Relaxed point defects in PtS2 (P-3m1)

Each is one defect in a periodic cell, named by the atoms that it adds and removes. Nearby atoms may have rearranged, and its site needn't be the most stable one. Unless it was free, the lattice is the bulk crystal's, which may come from another functional.

One interstitial Fe atom (FePt18S36, charge +2, atomic moments summing to 3.8 μB), loosely relaxed in r2SCAN+rVV10:
55
Lattice="-10.6573 0 0 -5.3286 -9.2295 0 -5.3286 3.0765 10.253" pbc="T T T"
Pt -5.343 -3.069 0.007
S -12.438 -7.172 1.229
S -8.895 -7.172 1.226
S -5.335 -7.198 1.159
S -10.667 -4.099 1.227
S -7.117 -4.099 1.231
S -3.555 -4.1 1.228
S -8.92 -1.004 1.171
S -5.338 -1.018 1.232
S -1.765 -1.01 1.16
Fe -10.659 0.002 2.56
S -15.98 -5.129 3.894
S -12.435 -5.128 3.892
S -8.872 -5.129 3.889
S -14.209 -2.056 3.892
S -7.095 -2.056 3.895
S -12.399 1.006 3.949
S -5.323 1.02 3.888
S -10.655 -2.03 3.961
S -8.896 1.012 3.96
Pt -10.647 -6.159 5.113
Pt -17.741 -6.143 5.133
Pt -14.209 -6.14 5.139
Pt -15.977 -3.083 5.124
Pt -12.447 -3.083 5.136
Pt -8.847 -3.086 5.136
Pt -14.206 -0.023 5.126
Pt -7.082 -0.022 5.133
Pt -10.641 -0.011 5.276
S -12.413 -7.184 6.347
S -8.871 -7.186 6.342
S -14.19 -4.11 6.34
S -10.643 -4.116 6.346
S -7.097 -4.114 6.339
S -5.311 -1.03 6.334
S -15.972 -7.144 6.414
S -12.458 -1.056 6.411
S -8.827 -1.057 6.414
S -19.517 -5.095 8.962
S -16.007 -5.122 9.04
S -12.492 -5.094 8.959
S -17.785 -2.041 9.033
S -14.222 -2.037 9.035
S -10.675 -2.036 9.028
S -16.003 0.993 8.959
S -12.448 1.035 9.031
S -8.906 1.033 9.027
Pt -10.677 -6.14 10.097
Pt -17.77 -6.128 10.247
Pt -14.236 -6.129 10.241
Pt -12.471 -3.065 10.238
Pt -8.871 -3.068 10.237
Pt -14.235 -0.008 10.241
Pt -7.11 -0.011 10.234
Pt -15.998 -3.068 10.25

One interstitial Fe atom (FePt18S36, charge +4), loosely relaxed in r2SCAN+rVV10:
55
Lattice="-10.6573 0 0 -5.3286 -9.2295 0 -5.3286 3.0765 10.253" pbc="T T T"
Pt -8.887 -9.197 0.046
Pt -14.189 -6.159 0.047
Pt -7.134 -6.158 0.04
Pt -10.657 -6.144 0.036
Pt -12.422 -3.085 0.048
Pt -8.901 -3.088 0.048
Pt -12.432 -9.196 0.058
Pt -5.331 -3.071 0.062
S -5.329 -7.263 1.21
S -8.95 -0.98 1.238
S -1.706 -0.978 1.221
S -12.423 -7.166 1.277
S -8.882 -7.169 1.271
S -10.656 -4.105 1.271
S -7.102 -4.105 1.283
S -3.548 -4.103 1.284
S -5.321 -1.016 1.288
Fe -10.673 0.001 2.475
S -12.44 -5.128 3.839
S -8.89 -5.129 3.834
S -14.213 -2.055 3.843
S -7.112 -2.053 3.842
S -5.336 1.022 3.832
S -15.99 -5.132 3.854
S -10.665 -1.942 3.929
S -12.349 0.97 3.923
S -8.97 0.977 3.925
Pt -10.661 -6.155 5.065
Pt -14.226 -6.147 5.083
Pt -7.092 -6.146 5.08
Pt -12.452 -3.069 5.074
Pt -8.861 -3.072 5.072
Pt -5.332 -3.083 5.067
Pt -7.102 -0.025 5.072
Pt -3.555 -0.025 5.069
Pt -10.654 -0.003 5.309
S -12.429 -7.189 6.293
S -8.882 -7.186 6.292
S -14.19 -4.109 6.281
S -10.65 -4.102 6.293
S -7.12 -4.112 6.273
S -5.324 -1.017 6.267
S -15.984 -7.117 6.404
S -12.487 -1.058 6.396
S -8.814 -1.063 6.399
S -19.489 -5.097 8.981
S -12.496 -5.095 8.971
S -15.993 0.966 8.983
S -15.995 -5.134 9.096
S -10.667 -2.051 9.077
S -17.789 -2.038 9.087
S -14.197 -2.035 9.088
S -12.44 1.036 9.088
S -8.891 1.036 9.083
Pt -10.659 -6.151 10.074

One interstitial Fe atom (FePt18S36, atomic moments summing to 2.2 μB), loosely relaxed in r2SCAN+rVV10:
55
Lattice="-10.6573 0 0 -5.3286 -9.2295 0 -5.3286 3.0765 10.253" pbc="T T T"
Pt -5.331 -3.075 0.008
S -5.336 -7.251 1.184
S -12.434 -7.178 1.23
S -8.886 -7.177 1.224
S -10.655 -4.103 1.224
S -7.112 -4.106 1.226
S -3.548 -4.109 1.244
S -8.922 -0.997 1.187
S -5.33 -1.017 1.224
S -1.727 -0.993 1.182
Fe -10.668 0.023 2.557
S -15.99 -5.124 3.893
S -12.438 -5.12 3.878
S -8.877 -5.121 3.898
S -14.213 -2.051 3.887
S -7.105 -2.051 3.899
S -10.655 -1.982 3.937
S -12.397 1.001 3.927
S -8.934 0.997 3.94
S -5.331 1.018 3.9
Pt -10.657 -6.155 5.116
Pt -17.75 -6.137 5.142
Pt -14.221 -6.141 5.126
Pt -12.447 -3.068 5.123
Pt -8.863 -3.071 5.136
Pt -5.327 -3.079 5.121
Pt -14.222 -0.024 5.14
Pt -7.103 -0.02 5.137
Pt -10.665 0 5.298
S -12.432 -7.182 6.34
S -14.201 -4.107 6.343
S -10.657 -4.101 6.338
S -8.877 -7.187 6.353
S -15.983 -7.127 6.417
S -7.101 -4.087 6.363
S -12.478 -1.055 6.414
S -8.839 -1.053 6.416
S -5.34 -1.043 6.362
S -19.497 -5.097 8.955
S -15.98 -5.112 9.016
S -12.481 -5.098 8.959
S -14.217 -2.061 9.013
S -10.662 -2.052 9.039
S -17.773 -2.043 9.027
S -15.992 0.975 8.951
S -12.437 1.033 9.02
S -8.885 1.03 9.036
Pt -10.653 -6.153 10.072
Pt -17.754 -6.129 10.233
Pt -14.216 -6.132 10.239
Pt -19.528 -3.085 10.25
Pt -12.457 -3.081 10.24
Pt -17.752 -0.01 10.247
Pt -14.223 -0.013 10.231
Pt -15.991 -3.073 10.251

One interstitial Fe atom (FePt18S36, charge +1, atomic moments summing to 3 μB), loosely relaxed in r2SCAN+rVV10:
55
Lattice="-10.6573 0 0 -5.3286 -9.2295 0 -5.3286 3.0765 10.253" pbc="T T T"
Pt -10.665 -6.147 0.017
Pt -5.338 -3.071 0.016
S -12.44 -7.179 1.238
S -8.885 -7.177 1.234
S -5.333 -7.24 1.166
S -10.661 -4.093 1.238
S -7.113 -4.101 1.24
S -3.553 -4.102 1.239
S -8.94 -0.99 1.171
S -5.334 -1.019 1.238
S -1.731 -0.993 1.169
Fe -10.659 0.002 2.56
S -15.986 -5.135 3.882
S -12.437 -5.126 3.881
S -8.877 -5.127 3.881
S -7.105 -2.051 3.886
S -14.206 -2.048 3.882
S -12.378 0.993 3.95
S -5.327 1.02 3.882
S -10.657 -1.987 3.954
S -8.93 0.995 3.952
Pt -10.652 -6.157 5.105
Pt -17.746 -6.144 5.126
Pt -14.215 -6.143 5.127
Pt -12.445 -3.077 5.125
Pt -8.858 -3.079 5.127
Pt -5.324 -3.081 5.102
Pt -14.209 -0.02 5.126
Pt -7.091 -0.02 5.128
Pt -10.649 -0.005 5.308
S -12.421 -7.184 6.336
S -8.874 -7.184 6.336
S -14.203 -4.107 6.331
S -10.648 -4.11 6.336
S -7.093 -4.11 6.33
S -5.316 -1.037 6.33
S -15.975 -7.126 6.419
S -12.471 -1.062 6.415
S -8.821 -1.062 6.415
S -19.504 -5.089 8.958
S -16.002 -5.115 9.043
S -12.498 -5.089 8.958
S -17.772 -2.044 9.042
S -14.226 -2.04 9.043
S -10.67 -2.041 9.038
S -16 0.975 8.955
S -12.444 1.033 9.037
S -8.897 1.033 9.037
Pt -10.669 -6.146 10.065
Pt -17.767 -6.131 10.248
Pt -14.227 -6.131 10.245
Pt -19.53 -3.074 10.248
Pt -12.461 -3.072 10.246
Pt -17.761 -0.008 10.247
Pt -14.229 -0.007 10.248

One interstitial B atom (BPt18S36, charge +3), loosely relaxed in r2SCAN+rVV10:
55
Lattice="-10.6573 0 0 -5.3286 -9.2295 0 -5.3286 3.0765 10.253" pbc="T T T"
B -14.272 -8.224 0.689
S -8.881 -7.181 1.173
S -10.656 -4.107 1.169
S -7.107 -4.105 1.179
S -3.55 -4.065 1.192
S -1.823 -1.055 1.185
S -5.298 -1.046 1.191
S -12.486 -7.213 1.314
S -8.887 -0.891 1.344
S -5.204 -7.237 1.358
S -15.976 -5.101 3.945
S -12.432 -5.115 3.942
S -8.878 -5.12 3.908
S -14.205 -2.055 3.949
S -10.659 -2.045 3.935
S -7.088 -2.04 3.94
S -12.435 1.018 3.93
S -5.322 1.02 3.932
S -8.867 1.039 3.99
Pt -17.755 -6.147 5.141
Pt -10.642 -6.149 5.146
Pt -8.868 -3.071 5.146
Pt -14.202 -6.146 5.187
Pt -15.981 -3.078 5.184
Pt -12.418 -3.077 5.173
Pt -14.195 0.008 5.165
Pt -10.646 0.003 5.173
Pt -7.092 0.002 5.186
S -15.981 -7.175 6.384
S -12.409 -7.171 6.386
S -8.863 -7.176 6.365
S -14.19 -4.099 6.414
S -10.634 -4.107 6.369
S -7.096 -4.107 6.377
S -12.417 -1.026 6.397
S -8.867 -1.032 6.389
S -5.307 -1.018 6.412
S -12.476 -5.143 8.948
S -19.556 -5.138 9.031
S -15.987 -5.149 8.957
S -14.23 -2.054 9.047
S -17.789 -2.03 8.953
S -10.661 -2.028 8.964
S -16.029 1.013 8.951
S -12.419 1.024 8.97
S -8.898 1.025 8.957
Pt -14.226 -6.161 10.194
Pt -16.004 -3.091 10.178
Pt -12.433 -3.089 10.178
Pt -8.881 -2.957 10.2
Pt -14.218 0 10.18
Pt -10.657 0.003 10.203
Pt -7.12 -0.006 10.19
Pt -12.345 3.022 10.203
Pt -5.467 2.998 10.177

One interstitial B atom (BPt18S36, charge -1), loosely relaxed in r2SCAN+rVV10:
55
Lattice="-10.6573 0 0 -5.3286 -9.2295 0 -5.3286 3.0765 10.253" pbc="T T T"
S -12.403 -7.117 1.008
S -10.683 -4.142 0.988
S -8.99 -7.085 1.127
S -3.455 -4.141 1.065
S -8.86 -1.023 1.133
S -7.113 -4.077 1.157
S -5.329 -1.015 1.175
S -5.604 -7.25 1.391
S -1.749 -0.772 1.422
B -6.674 -8.42 2.27
S -12.381 -5.174 3.963
S -15.956 -5.114 3.997
S -8.817 -5.134 4.04
S -14.219 -2.099 4.002
S -10.597 -2.13 3.983
S -5.301 0.948 4.049
S -12.352 1.003 3.979
S -8.8 0.973 3.988
S -7.073 -2.087 4.055
Pt -17.698 -6.162 5.231
Pt -14.159 -6.193 5.194
Pt -10.605 -6.2 5.227
Pt -12.394 -3.126 5.2
Pt -14.195 -0.072 5.242
Pt -10.61 -0.056 5.202
Pt -15.95 -3.119 5.279
Pt -8.84 -3.108 5.286
Pt -7.076 -0.053 5.301
S -15.924 -7.23 6.417
S -8.813 -7.229 6.446
S -14.15 -4.158 6.426
S -12.396 -1.078 6.422
S -12.39 -7.202 6.451
S -10.627 -4.151 6.451
S -8.885 -1.051 6.484
S -7.049 -4.095 6.57
S -5.363 -1.136 6.616
S -17.576 -2.12 8.417
S -15.964 -5.207 8.887
S -19.565 -5.127 8.943
S -14.147 -1.997 8.856
S -12.403 1.027 8.947
S -12.449 -5.11 8.986
S -10.648 -2.064 9
S -16.004 1.082 8.952
S -8.847 1.066 9.023
Pt -15.972 -3.056 9.942
Pt -7.081 -0.047 10.042
Pt -17.752 -6.148 10.145
Pt -8.826 -3.058 10.067
Pt -14.202 0.021 10.127
Pt -14.221 -6.114 10.225
Pt -10.651 -6.135 10.188
Pt -12.476 -3.048 10.191
Pt -10.632 0.002 10.195

One interstitial B atom (BPt18S36, charge -3), loosely relaxed in r2SCAN+rVV10:
55
Lattice="-10.6573 0 0 -5.3286 -9.2295 0 -5.3286 3.0765 10.253" pbc="T T T"
S -8.942 -7.158 1.113
S -10.706 -4.134 1.116
S -7.216 -4.125 1.111
S -8.934 -1.09 1.143
S -5.282 -7.259 1.16
S -12.478 -7.224 1.176
S -3.589 -4.121 1.186
S -5.382 -1.051 1.191
S -1.812 -1.082 1.16
B -15.885 -7.231 2.967
S -17.448 -8.098 3.684
S -14.4 -8.1 3.706
S -15.921 -5.416 3.682
S -12.377 -5.163 3.927
S -8.844 -5.16 3.931
S -10.607 -2.099 3.931
S -14.236 -2.056 4.049
S -5.287 0.922 4.044
S -6.988 -2.062 4.067
Pt -17.705 -6.187 5.118
Pt -14.145 -6.189 5.135
Pt -10.598 -0.047 5.137
Pt -10.602 -6.201 5.178
Pt -12.388 -3.113 5.17
Pt -8.82 -3.118 5.185
Pt -15.929 -3.052 5.337
Pt -14.218 -0.075 5.293
Pt -7.003 -0.072 5.298
S -15.93 -7.221 6.358
S -12.398 -7.228 6.38
S -8.795 -7.221 6.369
S -14.164 -4.161 6.381
S -7.04 -4.177 6.385
S -10.611 -4.143 6.397
S -12.386 -1.054 6.373
S -8.825 -1.055 6.389
S -15.838 -1.143 7.232
S -14.478 -1.986 8.718
S -17.855 -2.071 8.927
S -16.073 0.961 8.856
S -12.477 0.999 8.945
S -19.592 -5.16 8.956
S -16.041 -5.166 8.959
S -12.48 -5.148 8.987
S -10.718 -2.083 8.991
S -8.946 1.003 8.974
Pt -16.072 -3.106 10.149
Pt -14.288 -0.025 10.113
Pt -12.523 -3.075 10.171
Pt -8.919 -3.102 10.214
Pt -10.718 -0.027 10.204
Pt -7.171 -0.031 10.166
Pt -12.489 3.038 10.188
Pt -5.379 3.016 10.185
Pt -8.936 3.051 10.204

One interstitial B atom (BPt18S36, charge -2, atomic moments summing to 0.9 μB), loosely relaxed in r2SCAN+rVV10:
55
Lattice="-10.6573 0 0 -5.3286 -9.2295 0 -5.3286 3.0765 10.253" pbc="T T T"
S -12.47 -7.212 1.141
S -8.947 -7.163 1.092
S -5.299 -7.25 1.14
S -10.714 -4.127 1.094
S -7.207 -4.118 1.099
S -8.932 -1.082 1.123
S -1.824 -1.073 1.131
S -3.595 -4.109 1.158
S -5.382 -1.047 1.151
B -15.91 -7.234 2.953
S -17.459 -8.11 3.704
S -14.41 -8.103 3.7
S -15.927 -5.429 3.694
S -12.365 -5.168 3.954
S -8.846 -5.166 3.964
S -10.602 -2.112 3.958
S -14.227 -2.057 4.084
S -6.984 -2.062 4.101
S -5.282 0.909 4.091
Pt -17.709 -6.197 5.146
Pt -14.143 -6.199 5.145
Pt -10.599 -6.207 5.216
Pt -12.381 -3.122 5.203
Pt -8.819 -3.125 5.215
Pt -10.596 -0.054 5.151
Pt -7.006 -0.075 5.342
Pt -15.918 -3.05 5.373
Pt -14.222 -0.096 5.369
S -15.928 -7.226 6.366
S -12.404 -7.225 6.414
S -8.792 -7.216 6.418
S -14.158 -4.185 6.401
S -7.039 -4.191 6.414
S -10.606 -4.149 6.421
S -12.361 -1.062 6.411
S -8.833 -1.06 6.42
S -15.809 -1.168 7.148
S -14.458 -1.975 8.728
S -16.046 -5.162 8.924
S -19.596 -5.148 8.936
S -17.862 -2.069 8.904
S -16.065 0.993 8.858
S -12.483 1.008 8.919
S -8.949 1.008 8.941
S -12.481 -5.137 8.955
S -10.722 -2.082 8.961
Pt -16.069 -3.097 10.111
Pt -12.52 -3.076 10.146
Pt -14.285 -0.018 10.099
Pt -7.174 -0.024 10.133
Pt -14.27 -6.172 10.164
Pt -8.927 -3.094 10.191
Pt -10.721 -0.021 10.167
Pt -12.489 3.047 10.159
Pt -5.385 3.031 10.163

One interstitial B atom (BPt18S36, atomic moments summing to 2.3 μB), loosely relaxed in r2SCAN+rVV10:
55
Lattice="-10.6573 0 0 -5.3286 -9.2295 0 -5.3286 3.0765 10.253" pbc="T T T"
Pt -7.08 -6.173 0.001
Pt -10.632 -0.025 -0.001
Pt -3.533 -0.028 0
S -12.41 -7.146 1.078
S -10.678 -4.146 1.077
S -3.479 -4.15 1.089
S -7.08 -4.107 1.184
S -8.835 -1.056 1.176
S -5.319 -1.052 1.186
S -5.542 -7.351 1.445
S -8.605 -7.348 1.443
S -1.746 -0.79 1.443
B -7.078 -8.234 2.2
S -12.395 -5.147 3.935
S -14.195 -2.083 3.94
S -10.606 -2.086 3.945
S -8.832 1.007 3.946
S -15.955 -5.116 3.957
S -8.845 -5.116 3.974
S -7.072 -2.067 3.97
S -5.309 1.007 3.957
S -12.406 1.01 4.055
Pt -14.169 -6.166 5.169
Pt -10.62 -6.167 5.181
Pt -17.722 -6.134 5.196
Pt -15.952 -3.088 5.204
Pt -12.396 -3.098 5.166
Pt -8.84 -3.088 5.21
Pt -14.2 -0.035 5.177
Pt -10.593 -0.032 5.168
Pt -7.067 -0.018 5.198
S -15.933 -7.195 6.403
S -12.394 -7.19 6.401
S -8.846 -7.196 6.418
S -14.158 -4.126 6.398
S -10.625 -4.123 6.407
S -12.391 -1.058 6.398
S -8.855 -1.03 6.413
S -5.278 -1.043 6.421
S -7.057 -4.106 6.457
S -17.753 -2.042 8.605
S -19.552 -5.16 8.976
S -15.932 -5.158 8.982
S -12.413 -5.147 9.023
S -14.164 -2.084 8.979
S -10.666 -2.079 8.982
S -15.966 1.045 8.979
S -12.408 1.008 8.976
S -8.864 1.044 8.987
Pt -16.02 -3.061 10.058
Pt -8.802 -3.061 10.055
Pt -7.082 -0.086 10.059
Pt -17.739 -6.168 10.182
Pt -14.185 -0.019 10.186
Pt -10.633 -0.02 10.194

One interstitial B atom (BPt18S36, charge +2, atomic moments summing to 0.7 μB), loosely relaxed in r2SCAN+rVV10:
55
Lattice="-10.6573 0 0 -5.3286 -9.2295 0 -5.3286 3.0765 10.253" pbc="T T T"
B -14.271 -8.221 0.7
S -8.88 -7.173 1.179
S -10.651 -4.109 1.178
S -7.11 -4.108 1.183
S -3.546 -4.059 1.211
S -1.822 -1.052 1.203
S -5.292 -1.045 1.203
S -12.493 -7.218 1.307
S -5.209 -7.238 1.34
S -8.88 -0.891 1.332
S -15.975 -5.114 3.937
S -12.435 -5.119 3.935
S -8.88 -5.122 3.901
S -14.208 -2.053 3.942
S -10.66 -2.046 3.928
S -7.093 -2.044 3.928
S -12.432 1.021 3.927
S -5.326 1.022 3.925
S -8.871 1.037 3.99
Pt -10.645 -6.152 5.141
Pt -17.757 -6.148 5.14
Pt -8.87 -3.074 5.141
Pt -14.202 -6.148 5.183
Pt -15.981 -3.079 5.169
Pt -12.425 -3.077 5.162
Pt -14.2 0.003 5.157
Pt -10.649 0.001 5.169
Pt -7.093 -0.002 5.175
S -15.984 -7.178 6.385
S -12.41 -7.177 6.384
S -8.867 -7.175 6.365
S -14.195 -4.094 6.404
S -10.637 -4.108 6.361
S -7.099 -4.108 6.371
S -12.424 -1.031 6.388
S -8.869 -1.035 6.383
S -5.307 -1.028 6.396
S -19.551 -5.134 9.033
S -15.979 -5.145 8.966
S -12.475 -5.138 8.959
S -14.231 -2.054 9.028
S -17.78 -2.022 8.967
S -10.663 -2.024 8.973
S -16.023 1.006 8.963
S -12.418 1.021 8.979
S -8.895 1.029 8.972
Pt -14.22 -6.155 10.21
Pt -16 -3.085 10.178
Pt -12.434 -3.083 10.179
Pt -8.881 -2.959 10.209
Pt -14.214 -0.001 10.181
Pt -10.654 0.003 10.217
Pt -7.117 0.001 10.208
Pt -12.343 3.025 10.211
Pt -5.455 3.004 10.186

One interstitial Co atom (CoPt18S36, charge +3), relaxed in r2SCAN+rVV10:
55
Lattice="-10.6573 0 0 -5.3286 -9.2295 0 -5.3286 3.0765 10.253" pbc="T T T"
Pt -14.18 -6.157 0.042
Pt -7.137 -6.155 0.046
Pt -10.654 -6.139 0.042
Pt -12.412 -3.082 0.038
Pt -8.903 -3.083 0.041
Pt -12.43 -9.193 0.055
Pt -8.887 -9.188 0.056
Pt -5.329 -3.067 0.068
S -5.325 -7.298 1.177
S -8.977 -0.96 1.199
S -1.675 -0.961 1.197
S -12.422 -7.164 1.278
S -8.886 -7.159 1.277
S -10.653 -4.094 1.269
S -7.106 -4.098 1.288
S -3.541 -4.102 1.285
S -5.325 -1.017 1.296
Co -10.663 0.016 2.559
S -12.449 -5.126 3.837
S -8.884 -5.13 3.834
S -14.224 -2.065 3.841
S -7.104 -2.07 3.843
S -5.335 1.019 3.822
S -15.992 -5.135 3.853
S -10.667 -1.936 3.94
S -12.337 0.964 3.922
S -8.989 0.969 3.924
Pt -10.661 -6.161 5.053
Pt -14.234 -6.145 5.085
Pt -7.085 -6.144 5.081
Pt -12.466 -3.072 5.081
Pt -8.856 -3.073 5.076
Pt -5.334 -3.089 5.078
Pt -7.104 -0.039 5.062
Pt -3.56 -0.037 5.062
Pt -10.66 -0.002 5.331
S -12.432 -7.195 6.278
S -8.881 -7.195 6.277
S -14.187 -4.116 6.286
S -10.657 -4.108 6.284
S -7.13 -4.117 6.278
S -5.33 -1.018 6.262
S -15.986 -7.111 6.417
S -12.499 -1.068 6.402
S -8.812 -1.069 6.399
S -19.476 -5.083 8.97
S -12.506 -5.083 8.973
S -15.989 0.957 8.958
S -15.99 -5.132 9.107
S -17.788 -2.034 9.092
S -14.188 -2.033 9.097
S -10.662 -2.046 9.092
S -12.437 1.042 9.094
S -8.886 1.042 9.097
Pt -10.658 -6.151 10.04

One interstitial Co atom (CoPt18S36, charge +1, atomic moments summing to 2 μB), loosely relaxed in r2SCAN+rVV10:
55
Lattice="-10.6573 0 0 -5.3286 -9.2295 0 -5.3286 3.0765 10.253" pbc="T T T"
Pt -12.436 -9.204 0.002
Pt -8.895 -9.203 -0.001
Pt -14.199 -6.147 0.003
Pt -10.663 -6.141 0.021
Pt -12.43 -3.078 0.002
Pt -8.898 -3.077 0.001
Pt -5.336 -3.066 0.022
S -12.436 -7.174 1.242
S -8.882 -7.172 1.239
S -5.333 -7.225 1.179
S -10.658 -4.091 1.242
S -7.111 -4.098 1.244
S -3.549 -4.098 1.245
S -8.922 -0.993 1.194
S -5.331 -1.014 1.244
S -1.743 -0.991 1.19
Co -10.681 0.028 2.559
S -15.986 -5.139 3.88
S -12.44 -5.13 3.879
S -8.878 -5.131 3.876
S -14.208 -2.056 3.879
S -7.107 -2.057 3.88
S -10.66 -2.008 3.938
S -12.394 0.996 3.928
S -8.919 0.999 3.93
S -5.328 1.016 3.876
Pt -17.746 -6.15 5.121
Pt -14.216 -6.151 5.122
Pt -10.653 -6.162 5.1
Pt -12.446 -3.083 5.12
Pt -8.861 -3.083 5.12
Pt -5.326 -3.087 5.099
Pt -14.21 -0.026 5.118
Pt -7.095 -0.025 5.118
Pt -10.652 -0.009 5.28
S -12.422 -7.19 6.331
S -8.875 -7.19 6.33
S -14.2 -4.113 6.329
S -10.649 -4.116 6.332
S -7.1 -4.113 6.325
S -5.32 -1.038 6.32
S -15.977 -7.143 6.405
S -12.464 -1.06 6.402
S -8.832 -1.06 6.401
S -19.509 -5.092 8.971
S -12.485 -5.093 8.969
S -17.775 -2.038 9.049
S -14.219 -2.037 9.048
S -10.667 -2.036 9.043
S -15.998 0.988 8.97
S -12.442 1.037 9.043
S -8.894 1.037 9.044
S -15.998 -5.113 9.05
Pt -10.665 -6.143 10.09
Pt -12.458 -3.069 10.252

One interstitial Co atom (CoPt18S36, atomic moments summing to 1.2 μB), relaxed in r2SCAN+rVV10:
55
Lattice="-10.6573 0 0 -5.3286 -9.2295 0 -5.3286 3.0765 10.253" pbc="T T T"
S -12.432 -7.184 1.222
S -8.883 -7.182 1.213
S -5.329 -7.218 1.212
S -10.658 -4.098 1.222
S -7.111 -4.106 1.223
S -3.549 -4.106 1.233
S -8.918 -1.011 1.183
S -5.333 -1.02 1.214
S -1.754 -1.012 1.185
Co -10.678 0.023 2.555
S -15.986 -5.13 3.895
S -12.439 -5.123 3.888
S -8.877 -5.123 3.899
S -14.214 -2.045 3.897
S -10.663 -2.01 3.913
S -7.106 -2.047 3.91
S -12.397 1.013 3.933
S -8.91 1.016 3.935
S -5.327 1.02 3.911
Pt -10.655 -6.151 5.124
Pt -17.748 -6.14 5.141
Pt -14.216 -6.145 5.135
Pt -15.988 -3.084 5.127
Pt -12.443 -3.069 5.13
Pt -8.873 -3.07 5.136
Pt -14.211 -0.013 5.148
Pt -7.101 -0.013 5.143
Pt -10.657 0.003 5.278
S -14.207 -4.11 6.349
S -10.655 -4.101 6.348
S -12.425 -7.178 6.357
S -8.874 -7.175 6.363
S -15.979 -7.135 6.421
S -7.103 -4.1 6.361
S -12.463 -1.051 6.413
S -8.847 -1.048 6.408
S -5.33 -1.032 6.361
S -15.995 0.981 8.949
S -19.511 -5.099 8.959
S -15.99 -5.12 9.015
S -12.472 -5.103 8.967
S -10.663 -2.053 9.029
S -17.766 -2.04 9.022
S -14.217 -2.049 9.013
S -12.442 1.023 9.009
S -8.891 1.026 9.019
Pt -10.661 -6.155 10.092
Pt -17.763 -6.141 10.224
Pt -14.219 -6.14 10.231
Pt -19.531 -3.084 10.245
Pt -15.987 -3.069 10.246
Pt -12.447 -3.083 10.239
Pt -14.224 -0.011 10.231
Pt -10.663 -0.001 10.249
Pt -7.099 -0.006 10.239

One interstitial Co atom (CoPt18S36, charge +2, atomic moments summing to 2.9 μB), relaxed in r2SCAN+rVV10:
55
Lattice="-10.6573 0 0 -5.3286 -9.2295 0 -5.3286 3.0765 10.253" pbc="T T T"
Pt -12.432 -9.202 0.018
Pt -8.899 -9.202 0.013
Pt -14.198 -6.145 0.01
Pt -10.663 -6.142 0.02
Pt -7.132 -6.143 0.01
Pt -12.43 -3.083 0.01
Pt -8.9 -3.084 0.014
Pt -5.336 -3.068 0.032
S -8.888 -7.169 1.247
S -5.332 -7.208 1.183
S -10.661 -4.099 1.249
S -3.55 -4.1 1.25
S -8.915 -1 1.195
S -1.752 -1.002 1.189
S -12.432 -7.169 1.25
S -7.11 -4.099 1.253
S -5.331 -1.017 1.255
Co -10.661 0.009 2.559
S -15.986 -5.129 3.872
S -12.44 -5.128 3.871
S -8.879 -5.129 3.868
S -14.214 -2.059 3.87
S -7.101 -2.059 3.872
S -10.658 -2.02 3.937
S -12.403 1.003 3.926
S -8.909 1.005 3.933
S -5.33 1.019 3.865
Pt -10.654 -6.16 5.089
Pt -14.217 -6.144 5.111
Pt -7.09 -6.144 5.106
Pt -12.449 -3.083 5.11
Pt -8.857 -3.085 5.11
Pt -5.326 -3.085 5.1
Pt -7.09 -0.025 5.107
Pt -3.557 -0.026 5.102
Pt -10.652 -0.007 5.247
S -12.421 -7.188 6.322
S -8.877 -7.188 6.318
S -14.194 -4.114 6.318
S -10.649 -4.116 6.325
S -7.106 -4.117 6.314
S -5.319 -1.028 6.31
S -15.979 -7.143 6.394
S -12.464 -1.056 6.389
S -8.834 -1.058 6.39
S -19.512 -5.096 8.985
S -12.485 -5.094 8.983
S -10.669 -2.035 9.048
S -15.997 0.991 8.98
S -15.999 -5.123 9.063
S -17.781 -2.037 9.056
S -14.212 -2.034 9.059
S -12.441 1.036 9.056
S -8.897 1.036 9.052
Pt -10.666 -6.145 10.126
